Relaxed structures from a DFT study of interstitial H in amorphous In-Ga oxide (In:Ga = 1:5)

They can include metastable forms and reference structures, such as a clean host or a free molecule. Learned potentials proposed many of the starting structures, and made any amorphous part.

A periodic cell (Ga60HIn12O108, charge +1), relaxed in HSE06:
181
Lattice="13.0556 0 0 0 13.0556 0 0 0 13.0556" pbc="T T T"
In 7.873 7.715 0.016
Ga 11.332 6.962 0.214
O 11.394 9.4 0.215
O 9.197 11.778 0.228
O 11.665 5.041 0.259
O 9.537 6.431 0.368
Ga 0.4 4.612 0.611
In 1.972 7.694 0.69
O 0.198 2.746 0.803
Ga 4.699 9.124 0.915
O 5.8 3.302 0.991
O 2.091 5.49 0.988
Ga 4.088 2.393 1.116
O 4.033 0.612 1.16
Ga 5.571 5.121 1.2
O 4.073 10.84 1.199
O 7.133 6.026 1.323
O 8.572 9.21 1.279
O 9.22 3.704 1.354
O 6.551 12.466 1.387
O 10.177 0.673 1.743
O 12.531 11.197 1.715
Ga 8.771 5.435 1.773
Ga 1.392 11.047 1.78
O 3.61 8.047 1.938
O 11.513 7.513 2.034
Ga 12.182 9.308 1.971
Ga 4.82 12.303 2.037
O 1.053 9.177 2.062
In 8.48 12.256 2.22
O 0.047 0.622 2.354
O 3.179 3.179 2.494
O 6.103 8.462 2.536
Ga 0.115 2.479 2.65
Ga 11.569 12.614 2.581
O 0.45 4.422 2.713
Ga 2.719 5.022 2.703
O 4.573 5.597 2.657
In 9.445 2.307 2.883
Ga 7.759 9.158 2.938
O 10.212 11.401 3.115
Ga 4.777 7.37 3.192
O 2.003 11.851 3.278
O 9.395 5.858 3.446
O 11.45 2.728 3.522
O 7.556 10.881 3.517
O 8.207 0.824 3.635
O 1.501 6.792 3.649
Ga 10.566 7.326 3.58
O 7.709 3.719 3.822
O 9.325 8.677 3.896
O 12.066 9.3 3.904
O 4.76 11.938 3.857
Ga 0.89 0.145 4.039
O 1.289 1.992 4.131
Ga 0.242 5.61 4.128
In 1.081 8.673 4.369
Ga 10.44 10.111 4.407
Ga 2.936 2.78 4.453
O 12.161 12.754 4.489
O 2.807 4.635 4.576
O 4.731 2.132 4.685
Ga 6.191 11.082 4.715
O 11.75 6.514 4.76
Ga 3.191 11.523 4.846
Ga 6.254 3.234 4.863
Ga 8.735 4.859 4.868
O 4.197 7.254 4.944
O 2.799 9.684 5.02
Ga 11.776 3.338 5.197
O 5.976 9.395 5.227
Ga 8.014 0.569 5.407
H 4.743 1.663 5.598
O 9.99 3.704 5.612
O 0.115 4.43 5.598
O 5.533 4.745 5.616
O 1.927 12.705 5.611
Ga 3.821 5.636 5.814
Ga 4.351 8.917 5.794
O 10.477 10.974 6.029
O 6.885 12.302 5.954
O 7.337 2.205 6.069
Ga 11.236 12.658 6.056
O 9.696 0.687 6.187
O 8.099 5.715 6.305
O 0.367 8.24 6.389
O 10.237 8.396 6.423
O 2.567 2.741 6.535
Ga 11.792 7.394 6.459
O 4.242 11.456 6.484
O 11.788 2.249 6.686
Ga 9.938 2.381 6.93
Ga 1.334 4.06 6.964
O 4.809 1.203 7.056
Ga 6.41 5.481 7.143
O 2.328 5.563 7.095
Ga 1.291 12.284 7.25
Ga 5.605 12.639 7.291
O 12.607 12.824 7.3
O 4.679 6.27 7.519
O 4.448 8.982 7.642
Ga 10.299 9.975 7.618
In 9.072 7.049 7.744
O 11.151 6.325 7.799
Ga 3.288 1.727 7.895
Ga 7.175 2.26 7.928
O 1.885 10.738 7.964
Ga 12.843 1.582 8.073
O 6.199 3.811 8.134
Ga 3.742 10.612 8.239
O 7.012 6.875 8.271
In 0.797 8.974 8.336
O 7.216 0.497 8.418
O 8.98 2.65 8.441
O 1.73 0.692 8.456
O 0.623 3.246 8.49
O 11.83 9.457 8.544
Ga 3.159 6.225 8.644
O 10.038 11.773 8.556
Ga 5.614 7.966 8.677
O 9.114 9.01 8.693
O 5.057 11.826 8.838
O 2.34 7.808 9.026
O 11.565 1.162 9.275
Ga 8.545 12.626 9.331
O 9.275 5.708 9.433
O 4.046 2.23 9.549
Ga 5.035 3.823 9.585
Ga 11.198 5.85 9.613
O 0.122 5.819 9.723
O 3.532 4.846 9.833
O 6.402 9.234 9.792
Ga 11.278 12.38 9.881
O 4.59 7.34 10.145
Ga 8.19 9.564 10.134
In 10.158 2.402 10.237
Ga 0.209 3.931 10.241
O 11.396 4.054 10.25
O 3.662 10.179 10.175
Ga 5.769 10.919 10.257
O 7.657 11.357 10.264
O 0.05 12.092 10.341
Ga 1.271 0.37 10.357
Ga 11.574 9.055 10.361
O 0.402 8.85 10.532
Ga 7.993 5.175 10.572
O 9.647 0.339 10.676
O 6.447 4.028 10.746
Ga 3.086 8.437 10.706
O 0.541 1.937 11.011
O 11.283 7.291 10.952
O 11.014 10.709 11.013
O 2.886 0.038 11.149
Ga 0.445 7.023 11.094
Ga 3.976 1.494 11.301
O 7.26 6.609 11.38
O 8.852 3.843 11.63
O 2.279 6.921 11.583
O 5.732 1.271 11.739
Ga 5.506 6.991 11.673
O 8.882 9.025 11.704
O 0.955 4.459 11.841
In 2.958 4.898 11.945
O 5.469 11.593 11.916
In 3.37 11.228 12.175
O 10.801 2.259 12.348
In 7.031 2.813 12.398
O 3.499 2.873 12.44
In 12.586 11.162 12.388
O 3.219 9.074 12.526
O 11.782 0.009 12.619
Ga 12.602 1.658 12.553
O 4.732 5.695 12.706
Ga 6.556 12.925 12.668
Ga 9.885 0.42 12.787
O 8.068 1.055 12.81
O 5.891 8.424 12.773
Ga 10.28 3.949 12.877
O 0.09 7.175 12.938
Ga 9.663 10.061 13.009
O 1.481 11.349 13.032

A periodic cell (Ga60HIn12O108, charge +1), relaxed in r2SCAN:
181
Lattice="13.0556 0 0 0 13.0556 0 0 0 13.0556" pbc="T T T"
Ga 9.648 9.988 0.036
In 8.007 7.476 0.107
O 11.431 9.533 0.246
O 9.121 11.713 0.209
Ga 11.4 6.727 0.45
O 11.725 4.89 0.638
Ga 0.471 4.521 0.652
In 1.992 7.672 0.712
O 0.364 2.667 0.803
Ga 4.593 9.213 0.764
O 5.722 3.302 1.03
O 2.09 5.534 0.971
O 7.169 5.678 1.02
O 4.011 0.615 1.066
Ga 5.416 5.128 1.113
Ga 4.025 2.403 1.155
O 3.926 10.896 1.199
O 8.693 8.986 1.347
O 9.107 3.595 1.447
O 6.505 12.426 1.426
O 10.268 0.543 1.694
Ga 1.549 11.033 1.745
O 12.655 11.222 1.735
O 3.784 8.123 1.992
O 1.113 9.149 2.004
Ga 12.221 9.358 1.973
Ga 4.754 12.346 2.043
O 11.477 7.56 2.079
In 8.479 12.198 2.218
Ga 8.124 4.894 2.309
O 0.092 0.612 2.393
O 2.969 3.17 2.402
O 4.518 5.558 2.641
Ga 11.636 12.554 2.603
Ga 0.286 2.458 2.68
Ga 2.648 5.011 2.736
In 9.712 2.168 2.831
O 0.56 4.406 2.753
O 6.637 7.667 2.885
Ga 7.854 8.975 3.034
O 10.253 11.31 3.062
Ga 4.904 7.304 3.228
O 2.033 11.827 3.303
O 7.527 10.741 3.414
O 11.589 2.733 3.544
O 9.285 5.789 3.461
O 8.29 0.843 3.577
O 1.498 6.774 3.612
Ga 10.482 7.201 3.559
O 7.492 3.956 3.818
O 4.744 11.919 3.839
O 12.201 9.373 3.904
O 9.433 8.643 3.999
Ga 0.901 0.121 4.076
O 1.348 1.96 4.207
Ga 0.259 5.585 4.162
O 4.757 2.119 4.296
Ga 3.043 2.71 4.429
In 1.139 8.674 4.355
Ga 10.547 10.094 4.418
O 12.144 12.75 4.514
O 2.794 4.583 4.594
Ga 6.202 11.074 4.638
O 11.713 6.449 4.725
Ga 6.06 3.191 4.846
O 4.142 7.231 4.936
Ga 3.204 11.547 4.885
Ga 8.669 4.874 4.982
O 5.896 9.391 5.122
O 2.796 9.706 5.103
Ga 11.732 3.36 5.243
Ga 7.989 0.626 5.352
O 9.889 3.622 5.514
O 0.11 4.417 5.633
O 1.905 12.69 5.634
O 5.482 4.722 5.709
Ga 3.804 5.609 5.803
Ga 4.333 8.867 5.807
O 6.889 12.309 5.855
O 7.343 2.282 6.002
O 10.468 11.006 6.012
Ga 11.21 12.702 6.089
O 9.662 0.709 6.166
O 8.062 5.753 6.389
Ga 11.775 7.344 6.415
O 0.379 8.132 6.351
O 10.269 8.416 6.491
O 4.234 11.602 6.534
O 2.693 2.72 6.563
O 11.649 2.349 6.772
Ga 1.402 3.993 6.925
Ga 9.775 2.403 6.961
O 2.323 5.551 7.074
Ga 6.372 5.499 7.213
O 5.108 1.347 7.348
Ga 1.297 12.353 7.302
Ga 5.682 12.647 7.29
O 12.614 12.947 7.313
O 4.672 6.371 7.536
O 4.482 9.066 7.647
Ga 10.305 10.041 7.611
O 11.079 6.186 7.652
In 9.042 7.108 7.777
Ga 3.411 1.741 7.937
Ga 6.911 2.174 7.855
O 1.885 10.762 7.939
Ga 12.736 1.666 8.097
O 6.195 3.874 8.225
In 0.832 8.975 8.233
Ga 3.742 10.688 8.247
O 7.3 0.395 8.312
O 6.998 6.916 8.338
O 11.925 9.66 8.435
O 1.856 0.694 8.482
O 8.818 2.637 8.472
O 0.635 3.254 8.475
O 10.094 11.84 8.542
Ga 3.141 6.234 8.604
Ga 5.593 8.01 8.705
O 9.141 9.079 8.732
O 5.099 11.843 8.867
O 2.34 7.813 8.996
Ga 8.582 12.629 9.327
O 11.518 1.23 9.35
O 9.231 5.712 9.441
Ga 11.155 5.762 9.448
O 4.018 2.307 9.628
Ga 5.007 3.885 9.644
O 0.017 5.87 9.715
O 3.473 4.893 9.822
O 6.409 9.254 9.865
Ga 11.309 12.462 9.914
Ga 0.179 3.906 10.24
O 11.371 4.042 10.16
O 4.583 7.407 10.188
Ga 11.652 9.267 10.222
Ga 8.212 9.551 10.213
O 3.574 10.218 10.166
Ga 1.285 0.462 10.341
In 10.032 2.463 10.295
Ga 5.854 10.979 10.273
O 7.726 11.364 10.329
O 0.092 12.153 10.333
O 11.017 7.503 10.536
O 0.381 8.812 10.464
Ga 7.921 5.184 10.58
O 9.595 0.377 10.721
Ga 3.058 8.468 10.669
O 6.336 4.129 10.875
O 0.518 2.028 11
H 10.156 7.574 10.992
O 11.017 10.802 10.989
Ga 0.465 7.013 11.076
O 2.884 0.121 11.164
O 7.271 6.698 11.344
Ga 3.997 1.549 11.351
O 8.772 3.834 11.625
O 2.251 6.973 11.585
O 5.763 1.273 11.738
Ga 5.541 7.126 11.706
O 8.954 8.919 11.742
O 0.883 4.563 11.828
In 2.929 4.93 11.913
O 5.466 11.574 11.949
In 3.336 11.31 12.087
O 10.762 2.439 12.423
In 12.563 11.238 12.445
O 11.731 0.089 12.516
Ga 12.519 1.767 12.543
In 7.02 2.837 12.471
O 3.49 2.939 12.454
O 3.219 9.084 12.511
O 4.643 5.848 12.683
Ga 6.54 12.931 12.718
Ga 9.837 0.387 12.758
O 8.054 1.05 12.918
O 13.036 7.216 12.861
O 5.996 8.442 12.944
Ga 10.125 4.18 12.993
O 9.729 6.191 12.951
O 1.487 11.365 12.993

A periodic cell (Ga60HIn12O108, charge +1), relaxed in HSE06:
181
Lattice="13.0556 0 0 0 13.0556 0 0 0 13.0556" pbc="T T T"
Ga 9.643 9.977 0.043
In 8.011 7.469 0.1
O 9.123 11.701 0.225
O 11.428 9.553 0.257
Ga 11.409 6.72 0.455
Ga 0.479 4.509 0.644
O 11.739 4.89 0.619
In 1.988 7.676 0.7
O 0.347 2.662 0.81
Ga 4.587 9.207 0.75
O 5.741 3.313 1.005
O 2.076 5.543 0.974
O 4.054 0.626 1.075
Ga 4.047 2.41 1.146
Ga 5.431 5.134 1.105
O 7.175 5.704 1.062
O 3.945 10.896 1.171
O 8.683 8.972 1.34
O 6.513 12.42 1.427
O 9.136 3.607 1.475
O 10.263 0.534 1.688
Ga 1.536 11.024 1.742
O 12.654 11.222 1.74
O 3.775 8.12 1.972
O 1.109 9.144 1.99
Ga 12.229 9.352 1.97
Ga 4.759 12.333 2.039
O 11.472 7.561 2.077
In 8.479 12.196 2.224
Ga 8.139 4.895 2.324
O 0.074 0.617 2.4
O 2.996 3.176 2.393
O 4.515 5.567 2.619
Ga 11.633 12.55 2.607
Ga 0.276 2.459 2.688
Ga 2.654 5.003 2.723
In 9.731 2.154 2.816
O 0.565 4.403 2.757
O 6.609 7.71 2.906
Ga 7.861 8.977 3.033
O 10.249 11.321 3.077
Ga 4.887 7.307 3.216
O 2.038 11.828 3.285
O 7.528 10.741 3.413
O 9.282 5.803 3.48
O 8.315 0.846 3.578
O 11.581 2.735 3.561
O 1.489 6.783 3.641
Ga 10.492 7.202 3.564
O 7.487 3.976 3.831
O 4.742 11.894 3.831
O 12.208 9.375 3.9
O 9.448 8.651 3.987
Ga 0.905 0.115 4.063
O 1.37 1.948 4.182
Ga 0.27 5.577 4.171
O 4.763 2.133 4.31
Ga 3.05 2.714 4.413
In 1.127 8.668 4.377
Ga 10.557 10.099 4.418
O 12.149 12.749 4.513
O 2.802 4.585 4.583
Ga 6.206 11.073 4.638
O 11.723 6.452 4.73
Ga 6.065 3.202 4.855
O 4.149 7.235 4.932
Ga 3.2 11.537 4.88
Ga 8.662 4.888 4.993
O 2.794 9.696 5.091
O 5.908 9.413 5.179
Ga 7.994 0.629 5.347
Ga 11.714 3.372 5.254
O 9.88 3.64 5.532
O 0.113 4.402 5.632
O 1.893 12.667 5.62
O 5.481 4.727 5.716
Ga 3.807 5.612 5.796
Ga 4.335 8.869 5.807
O 6.88 12.325 5.842
O 7.345 2.278 6.005
O 10.494 11.001 6.018
Ga 11.217 12.704 6.084
O 9.665 0.708 6.165
O 8.058 5.76 6.401
Ga 11.766 7.348 6.421
O 0.367 8.138 6.365
O 10.26 8.413 6.494
O 4.221 11.609 6.535
O 2.688 2.707 6.566
O 11.625 2.366 6.78
Ga 1.405 3.979 6.925
Ga 9.755 2.404 6.959
O 2.336 5.529 7.075
Ga 6.368 5.505 7.219
Ga 1.304 12.367 7.298
Ga 5.677 12.641 7.283
O 12.627 12.978 7.301
O 5.113 1.338 7.371
O 4.671 6.374 7.53
O 4.46 9.061 7.65
Ga 10.31 10.034 7.611
O 11.07 6.204 7.665
In 9.034 7.112 7.781
Ga 3.415 1.739 7.941
Ga 6.909 2.166 7.855
O 1.877 10.763 7.924
Ga 12.702 1.68 8.098
O 6.194 3.869 8.219
In 0.838 8.982 8.234
Ga 3.733 10.685 8.246
O 7.305 0.387 8.31
O 6.99 6.934 8.326
O 11.925 9.644 8.433
O 1.891 0.673 8.491
O 8.816 2.622 8.479
O 0.63 3.241 8.475
Ga 3.148 6.232 8.596
O 10.101 11.834 8.55
Ga 5.592 8.027 8.705
O 9.134 9.082 8.723
O 5.108 11.819 8.853
O 2.326 7.796 8.997
Ga 8.591 12.628 9.32
O 11.505 1.224 9.354
O 9.224 5.719 9.446
Ga 11.145 5.761 9.452
O 4.013 2.318 9.631
Ga 5.015 3.884 9.641
O -0.001 5.857 9.74
O 3.501 4.911 9.829
O 6.412 9.265 9.864
Ga 11.31 12.459 9.92
O 11.363 4.031 10.139
Ga 0.167 3.9 10.244
O 4.587 7.427 10.191
Ga 11.662 9.265 10.219
Ga 8.216 9.55 10.208
O 3.537 10.222 10.161
Ga 1.286 0.465 10.337
In 10.033 2.456 10.3
Ga 5.875 10.994 10.267
O 7.739 11.361 10.319
O 0.088 12.167 10.337
O 0.384 8.803 10.448
O 11.011 7.512 10.532
Ga 7.93 5.177 10.591
O 9.595 0.375 10.721
Ga 3.051 8.466 10.661
O 6.356 4.11 10.858
O 0.502 2.02 10.998
H 10.157 7.594 10.992
O 11.041 10.798 10.991
Ga 0.467 7.016 11.071
O 2.871 0.13 11.187
Ga 3.987 1.556 11.349
O 7.265 6.679 11.36
O 8.771 3.83 11.638
O 2.249 6.97 11.587
O 5.749 1.276 11.738
Ga 5.538 7.126 11.705
O 8.953 8.92 11.74
O 0.904 4.539 11.825
In 2.934 4.933 11.908
O 5.455 11.587 11.929
In 3.325 11.301 12.072
O 10.763 2.447 12.417
In 7.015 2.822 12.448
O 11.719 0.09 12.519
Ga 12.509 1.766 12.543
O 3.497 2.947 12.454
O 3.214 9.079 12.501
In 12.557 11.249 12.456
O 4.653 5.833 12.67
Ga 6.513 12.938 12.728
Ga 9.821 0.365 12.752
O 8.042 1.042 12.9
O 13.032 7.224 12.851
O 5.992 8.429 12.946
Ga 10.128 4.178 13.001
O 9.735 6.187 12.968
O 1.481 11.344 12.99

A periodic cell (Ga60HIn12O108, charge +1), relaxed in r2SCAN:
181
Lattice="13.0556 0 0 0 13.0556 0 0 0 13.0556" pbc="T T T"
O 7.96 1.035 0.031
Ga 9.673 9.979 0.041
In 8.009 7.501 0.104
O 9.193 11.702 0.236
O 11.454 9.517 0.259
Ga 11.412 6.742 0.453
Ga 0.475 4.509 0.629
O 11.736 4.902 0.639
In 1.996 7.651 0.714
Ga 4.568 9.242 0.741
O 0.344 2.658 0.786
O 4.527 0.628 0.976
O 5.785 3.347 0.987
O 2.109 5.501 0.951
O 7.185 5.728 1.028
Ga 4.135 2.405 1.118
Ga 5.442 5.163 1.073
O 3.826 10.899 1.238
O 9.119 3.611 1.446
O 8.701 8.996 1.358
O 6.539 12.09 1.423
O 10.283 0.541 1.699
Ga 1.63 11.008 1.737
O 12.689 11.223 1.745
O 3.787 8.117 1.96
O 1.137 9.148 2
Ga 12.247 9.366 1.989
O 11.508 7.559 2.087
Ga 4.812 12.231 2.091
In 8.499 12.149 2.224
Ga 8.124 4.897 2.298
O 0.098 0.609 2.382
O 3.024 3.086 2.358
O 4.528 5.544 2.606
Ga 11.647 12.549 2.605
Ga 0.266 2.45 2.669
O 0.598 4.385 2.736
Ga 2.679 4.927 2.688
In 9.688 2.158 2.817
O 6.619 7.699 2.893
Ga 7.873 8.968 3.054
O 10.283 11.295 3.074
Ga 4.891 7.294 3.204
O 2.085 11.862 3.287
O 9.277 5.804 3.45
O 11.575 2.736 3.536
O 7.614 10.723 3.533
O 8.265 0.819 3.56
O 1.494 6.782 3.605
Ga 10.503 7.188 3.553
O 7.491 3.957 3.806
O 12.219 9.376 3.918
O 4.781 11.877 3.884
O 9.458 8.624 4.006
Ga 0.917 0.119 4.061
Ga 0.284 5.572 4.147
O 1.359 1.956 4.184
O 4.774 2.095 4.303
Ga 3.056 2.675 4.443
In 1.146 8.664 4.37
Ga 10.556 10.083 4.441
O 2.813 4.554 4.548
O 12.16 12.756 4.511
O 11.723 6.426 4.723
Ga 6.243 11.036 4.705
Ga 6.071 3.183 4.84
O 4.126 7.224 4.908
Ga 3.212 11.545 4.91
Ga 8.652 4.901 4.968
O 2.812 9.702 5.096
Ga 11.706 3.377 5.232
O 5.924 9.364 5.204
Ga 7.982 0.609 5.34
O 9.865 3.64 5.488
O 0.118 4.393 5.608
O 1.907 12.694 5.629
O 5.488 4.723 5.681
Ga 3.803 5.594 5.769
Ga 4.332 8.841 5.816
O 6.9 12.302 5.898
O 7.358 2.275 5.999
O 10.484 11.016 6.031
O 9.661 0.715 6.145
Ga 11.214 12.717 6.076
O 8.05 5.783 6.376
Ga 11.775 7.337 6.407
O 0.379 8.123 6.357
O 2.695 2.701 6.535
O 10.287 8.435 6.499
O 4.232 11.617 6.562
O 11.602 2.39 6.779
Ga 9.724 2.42 6.928
Ga 1.395 3.965 6.906
O 2.321 5.52 7.038
Ga 6.359 5.523 7.194
O 5.121 1.346 7.342
Ga 1.293 12.375 7.3
Ga 5.688 12.644 7.326
O 12.614 12.992 7.305
O 4.657 6.371 7.489
O 11.065 6.183 7.639
Ga 10.309 10.059 7.633
O 4.452 9.063 7.658
In 9.032 7.13 7.766
Ga 3.418 1.729 7.913
Ga 6.906 2.179 7.854
O 1.866 10.76 7.887
Ga 12.666 1.689 8.1
O 6.192 3.89 8.194
In 0.828 8.983 8.229
O 7.29 0.401 8.34
O 6.978 6.943 8.331
Ga 3.721 10.693 8.252
O 1.91 0.67 8.484
O 8.798 2.653 8.459
O 0.629 3.233 8.46
O 11.925 9.678 8.461
Ga 3.135 6.226 8.561
O 10.094 11.857 8.589
Ga 5.597 8.058 8.719
O 9.111 9.097 8.716
O 5.09 11.834 8.899
O 2.308 7.777 8.976
O 11.477 1.227 9.37
O 9.223 5.744 9.437
Ga 11.148 5.774 9.436
Ga 8.58 12.656 9.36
O 4.01 2.343 9.588
Ga 5.014 3.914 9.614
O 0.011 5.865 9.704
O 3.479 4.913 9.806
O 6.392 9.293 9.902
Ga 11.323 12.466 9.952
O 11.363 4.047 10.133
O 3.447 10.207 10.126
Ga 0.171 3.908 10.226
O 4.573 7.432 10.175
Ga 8.211 9.552 10.22
Ga 1.288 0.489 10.326
In 10.008 2.489 10.289
Ga 11.686 9.281 10.252
Ga 5.904 11.051 10.32
O 0.109 12.169 10.325
O 7.755 11.368 10.357
O 11.03 7.517 10.53
O 0.407 8.801 10.467
Ga 7.91 5.217 10.572
Ga 3.015 8.452 10.644
O 9.516 0.444 10.768
O 6.34 4.147 10.85
O 0.491 2.042 10.98
H 10.17 7.591 10.989
O 11.037 10.812 11.018
Ga 0.47 6.995 11.07
O 2.873 0.165 11.183
Ga 4.031 1.564 11.281
O 7.264 6.731 11.342
O 5.809 1.28 11.613
O 8.769 3.866 11.616
O 2.255 6.961 11.585
Ga 5.534 7.176 11.694
O 8.973 8.921 11.741
O 0.895 4.559 11.81
In 2.945 4.92 11.898
In 3.265 11.287 11.995
O 5.365 11.61 11.962
O 10.739 2.468 12.421
In 7.051 2.822 12.422
O 3.533 2.921 12.439
O 11.683 0.106 12.465
Ga 12.483 1.776 12.522
O 3.202 9.092 12.493
In 12.549 11.27 12.502
O 4.649 5.872 12.654
Ga 9.765 0.39 12.77
O 9.74 6.21 12.95
O 13.053 7.206 12.858
O 5.99 8.48 12.941
Ga 6.295 13.029 12.894
Ga 10.128 4.205 12.996
O 1.481 11.409 12.994

A periodic cell (Ga60HIn12O108, charge +1), relaxed in HSE06:
181
Lattice="13.0556 0 0 0 13.0556 0 0 0 13.0556" pbc="T T T"
O 7.952 1.03 0.01
In 8.011 7.49 0.099
Ga 9.665 9.966 0.054
O 9.189 11.688 0.249
O 11.449 9.537 0.271
Ga 11.42 6.734 0.46
Ga 0.483 4.498 0.621
O 11.749 4.903 0.624
In 1.991 7.652 0.703
Ga 4.558 9.234 0.728
O 0.331 2.654 0.793
O 4.544 0.63 0.985
O 5.797 3.349 0.96
O 2.097 5.506 0.953
Ga 4.151 2.405 1.104
Ga 5.456 5.161 1.065
O 7.189 5.747 1.07
O 3.835 10.894 1.224
O 8.69 8.976 1.354
O 6.543 12.101 1.424
O 9.147 3.623 1.474
O 10.28 0.53 1.689
Ga 1.627 10.999 1.729
O 12.691 11.224 1.746
O 3.777 8.105 1.936
O 1.135 9.144 1.979
Ga 12.259 9.361 1.986
O 11.503 7.562 2.086
Ga 4.815 12.218 2.086
In 8.496 12.15 2.229
O 3.05 3.084 2.349
Ga 8.14 4.9 2.315
O 0.083 0.615 2.389
O 4.525 5.547 2.585
Ga 11.647 12.544 2.605
Ga 0.263 2.452 2.677
O 0.606 4.384 2.743
Ga 2.689 4.908 2.672
In 9.713 2.144 2.797
O 6.59 7.739 2.916
Ga 7.877 8.968 3.055
O 10.277 11.308 3.084
Ga 4.874 7.292 3.19
O 2.086 11.858 3.272
O 11.571 2.737 3.55
O 9.275 5.818 3.471
O 7.607 10.722 3.523
O 8.296 0.824 3.56
O 1.481 6.801 3.642
Ga 10.513 7.192 3.559
O 7.488 3.979 3.82
O 12.227 9.382 3.913
O 4.777 11.856 3.875
Ga 0.921 0.112 4.048
O 9.472 8.635 3.996
O 1.381 1.942 4.162
Ga 0.295 5.567 4.156
O 4.779 2.109 4.317
Ga 3.062 2.678 4.44
In 1.13 8.664 4.402
Ga 10.565 10.092 4.437
O 2.822 4.556 4.536
O 12.165 12.752 4.508
O 11.732 6.432 4.73
Ga 6.246 11.038 4.703
Ga 6.076 3.194 4.847
O 4.136 7.228 4.903
Ga 3.21 11.535 4.905
Ga 8.648 4.913 4.981
O 2.811 9.693 5.09
Ga 11.692 3.387 5.241
Ga 7.991 0.614 5.335
O 5.934 9.388 5.257
O 9.861 3.658 5.51
O 0.119 4.381 5.607
O 1.896 12.671 5.616
O 5.487 4.726 5.687
Ga 3.806 5.598 5.762
Ga 4.337 8.841 5.815
O 6.893 12.319 5.882
O 7.36 2.272 6
O 10.507 11.011 6.035
O 9.666 0.714 6.145
Ga 11.221 12.718 6.07
O 8.046 5.789 6.389
Ga 11.764 7.343 6.416
O 0.362 8.136 6.377
O 2.69 2.693 6.535
O 10.273 8.43 6.506
O 4.222 11.624 6.562
O 11.586 2.401 6.783
Ga 9.713 2.42 6.929
Ga 1.396 3.955 6.908
O 2.331 5.502 7.04
Ga 6.355 5.529 7.197
Ga 1.299 12.385 7.296
Ga 5.688 12.64 7.32
O 12.624 13.014 7.294
O 5.125 1.339 7.363
O 4.653 6.37 7.481
Ga 10.312 10.051 7.633
O 11.056 6.201 7.654
O 4.436 9.057 7.659
In 9.023 7.134 7.775
Ga 3.422 1.73 7.913
Ga 6.909 2.173 7.853
O 1.861 10.763 7.877
Ga 12.638 1.698 8.101
O 6.193 3.886 8.188
In 0.833 8.994 8.235
Ga 3.717 10.691 8.247
O 7.296 0.395 8.335
O 6.968 6.96 8.319
O 1.935 0.657 8.487
O 8.798 2.639 8.464
O 0.624 3.223 8.459
O 11.924 9.666 8.461
Ga 3.141 6.227 8.554
O 10.097 11.85 8.598
Ga 5.599 8.077 8.722
O 9.106 9.101 8.714
O 5.101 11.811 8.885
O 2.296 7.763 8.979
O 11.465 1.219 9.37
O 9.216 5.751 9.445
Ga 11.138 5.774 9.442
Ga 8.586 12.657 9.357
O 4.004 2.356 9.587
Ga 5.022 3.913 9.61
O 13.048 5.853 9.732
O 3.507 4.932 9.812
O 6.397 9.305 9.903
Ga 11.332 12.458 9.947
O 11.356 4.036 10.11
O 3.421 10.211 10.119
Ga 0.16 3.903 10.23
O 4.579 7.452 10.178
Ga 11.69 9.279 10.248
Ga 8.214 9.559 10.219
Ga 1.289 0.494 10.319
In 10.012 2.482 10.296
Ga 5.914 11.062 10.318
O 0.109 12.182 10.319
O 7.76 11.37 10.353
O 11.021 7.526 10.53
O 0.406 8.795 10.454
Ga 7.918 5.207 10.585
Ga 3.013 8.452 10.638
O 9.509 0.45 10.768
O 6.359 4.127 10.834
O 0.476 2.035 10.978
H 10.169 7.609 10.993
O 11.064 10.811 11.019
Ga 0.473 7.002 11.067
O 2.864 0.172 11.193
Ga 4.022 1.569 11.276
O 7.257 6.708 11.36
O 5.793 1.28 11.617
O 8.768 3.859 11.63
O 2.254 6.96 11.589
Ga 5.53 7.17 11.694
O 8.969 8.922 11.741
O 0.915 4.535 11.806
In 2.949 4.923 11.892
O 5.351 11.618 11.949
In 3.255 11.283 11.98
O 10.745 2.481 12.414
In 7.046 2.805 12.399
O 3.536 2.925 12.436
O 11.674 0.107 12.466
Ga 12.476 1.775 12.523
O 3.197 9.093 12.481
In 12.541 11.28 12.516
O 4.66 5.851 12.643
Ga 9.75 0.364 12.76
O 13.048 7.212 12.849
O 5.982 8.465 12.943
Ga 6.276 13.033 12.899
Ga 10.131 4.204 13.004
O 9.746 6.204 12.967
O 1.476 11.392 12.985
